Relaxed structures: MgIn2Se2Te2

Biaxial strain was applied to MgIn2Se2Te2 in the (001) plane. Positive strain is tensile. Indices refer to the conventional cell of the ordered crystal (C2). On the tetragonal axes of the simpler crystal in which Se and Te aren't told apart, (001) is of the type {110}. The atoms and the rest of the lattice relaxed, so that the only stress is the imposed one.

MgIn2Se2Te2 (C2), -1.2% biaxial strain in the (001) plane, relaxed in HSE06 (our DFT code):
{"group": "C2", "cell": {"a": 8.472, "b": 11.878, "c": 6.114, "beta": 132.99}, "sites": [["In", "2a", 0, 0.5093, 0], ["In", "2b", 0, 0.2688, 0.5], ["Mg", "2a", 0, 0.0009, 0], ["Se", "4c", 0.2486, 0.8779, 0.9922], ["Te", "4c", 0.2248, 0.6456, 0.5057]]}

MgIn2Se2Te2 (C2), -1.2% biaxial strain in the (001) plane, relaxed in PBEsol (VASP):
{"group": "C2", "cell": {"a": 8.381, "b": 11.717, "c": 6.027, "beta": 133.08}, "sites": [["In", "2a", 0, 0.5096, 0], ["In", "2b", 0, 0.268, 0.5], ["Mg", "2a", 0, 0.0005, 0], ["Se", "4c", 0.2408, 0.8742, 0.9762], ["Te", "4c", 0.217, 0.6499, 0.5072]]}

MgIn2Se2Te2 (C2), -1.2% biaxial strain in the (001) plane, relaxed in r2SCAN (our DFT code):
{"group": "C2", "cell": {"a": 8.484, "b": 11.86, "c": 6.115, "beta": 133.08}, "sites": [["In", "2a", 0, 0.5093, 0], ["In", "2b", 0, 0.2688, 0.5], ["Mg", "2a", 0, 0.0003, 0], ["Se", "4c", 0.2469, 0.8777, 0.9894], ["Te", "4c", 0.2247, 0.6461, 0.5069]]}

MgIn2Se2Te2 (C2), -2.4% biaxial strain in the (001) plane, relaxed in HSE06 (our DFT code):
{"group": "C2", "cell": {"a": 8.369, "b": 11.733, "c": 6.119, "beta": 132.46}, "sites": [["In", "2a", 0, 0.5102, 0], ["In", "2b", 0, 0.2702, 0.5], ["Mg", "2a", 0, 0.0023, 0], ["Se", "4c", 0.2475, 0.8761, 0.9915], ["Te", "4c", 0.2223, 0.6456, 0.5045]]}

MgIn2Se2Te2 (C2), -2.4% biaxial strain in the (001) plane, relaxed in PBEsol (VASP):
{"group": "C2", "cell": {"a": 8.28, "b": 11.575, "c": 6.039, "beta": 132.51}, "sites": [["In", "2a", 0, 0.5104, 0], ["In", "2b", 0, 0.2698, 0.5], ["Mg", "2a", 0, 0.002, 0], ["Se", "4c", 0.2402, 0.8723, 0.9763], ["Te", "4c", 0.2148, 0.6496, 0.5058]]}

MgIn2Se2Te2 (C2), -2.4% biaxial strain in the (001) plane, relaxed in r2SCAN (our DFT code):
{"group": "C2", "cell": {"a": 8.381, "b": 11.715, "c": 6.122, "beta": 132.53}, "sites": [["In", "2a", 0, 0.5102, 0], ["In", "2b", 0, 0.2704, 0.5], ["Mg", "2a", 0, 0.0017, 0], ["Se", "4c", 0.2461, 0.8759, 0.989], ["Te", "4c", 0.2225, 0.646, 0.5058]]}

MgIn2Se2Te2 (C2), -3.6% biaxial strain in the (001) plane, relaxed in HSE06 (our DFT code):
{"group": "C2", "cell": {"a": 8.266, "b": 11.589, "c": 6.129, "beta": 131.92}, "sites": [["In", "2a", 0, 0.5111, 0], ["In", "2b", 0, 0.2721, 0.5], ["Mg", "2a", 0, 0.0038, 0], ["Se", "4c", 0.2468, 0.8742, 0.9912], ["Te", "4c", 0.2202, 0.6453, 0.5033]]}

MgIn2Se2Te2 (C2), -3.6% biaxial strain in the (001) plane, relaxed in PBEsol (VASP):
{"group": "C2", "cell": {"a": 8.178, "b": 11.432, "c": 6.055, "beta": 131.9}, "sites": [["In", "2a", 0, 0.5114, 0], ["In", "2b", 0, 0.272, 0.5], ["Mg", "2a", 0, 0.0036, 0], ["Se", "4c", 0.24, 0.8703, 0.9772], ["Te", "4c", 0.213, 0.6492, 0.5044]]}

MgIn2Se2Te2 (C2), -3.6% biaxial strain in the (001) plane, relaxed in r2SCAN (our DFT code):
{"group": "C2", "cell": {"a": 8.278, "b": 11.571, "c": 6.135, "beta": 131.95}, "sites": [["In", "2a", 0, 0.5112, 0], ["In", "2b", 0, 0.2724, 0.5], ["Mg", "2a", 0, 0.0033, 0], ["Se", "4c", 0.2455, 0.874, 0.9891], ["Te", "4c", 0.2206, 0.6456, 0.5046]]}

MgIn2Se2Te2 (C2), -3.6% biaxial strain in the (001) plane, other dimensions held, relaxed in HSE06 (our DFT code):
{"group": "C2", "cell": {"a": 8.266, "b": 11.589, "c": 6.011, "beta": 132.44}, "sites": [["In", "2a", 0, 0.5105, 0], ["In", "2b", 0, 0.2703, 0.5], ["Mg", "2a", 0, 0.0017, 0], ["Se", "4c", 0.2421, 0.8741, 0.9805], ["Te", "4c", 0.2196, 0.6477, 0.5074]]}

MgIn2Se2Te2 (C2), -3.6% biaxial strain in the (001) plane, other dimensions held, relaxed in PBEsol (VASP):
{"group": "C2", "cell": {"a": 8.178, "b": 11.432, "c": 5.919, "beta": 132.57}, "sites": [["In", "2a", 0, 0.5105, 0], ["In", "2b", 0, 0.2698, 0.5], ["Mg", "2a", 0, 0.0011, 0], ["Se", "4c", 0.2341, 0.8705, 0.9641], ["Te", "4c", 0.2126, 0.6518, 0.5093]]}

MgIn2Se2Te2 (C2), -3.6% biaxial strain in the (001) plane, other dimensions held, relaxed in r2SCAN (our DFT code):
{"group": "C2", "cell": {"a": 8.278, "b": 11.571, "c": 6.01, "beta": 132.56}, "sites": [["In", "2a", 0, 0.5105, 0], ["In", "2b", 0, 0.2703, 0.5], ["Mg", "2a", 0, 0.0011, 0], ["Se", "4c", 0.2405, 0.8741, 0.9779], ["Te", "4c", 0.22, 0.648, 0.5088]]}
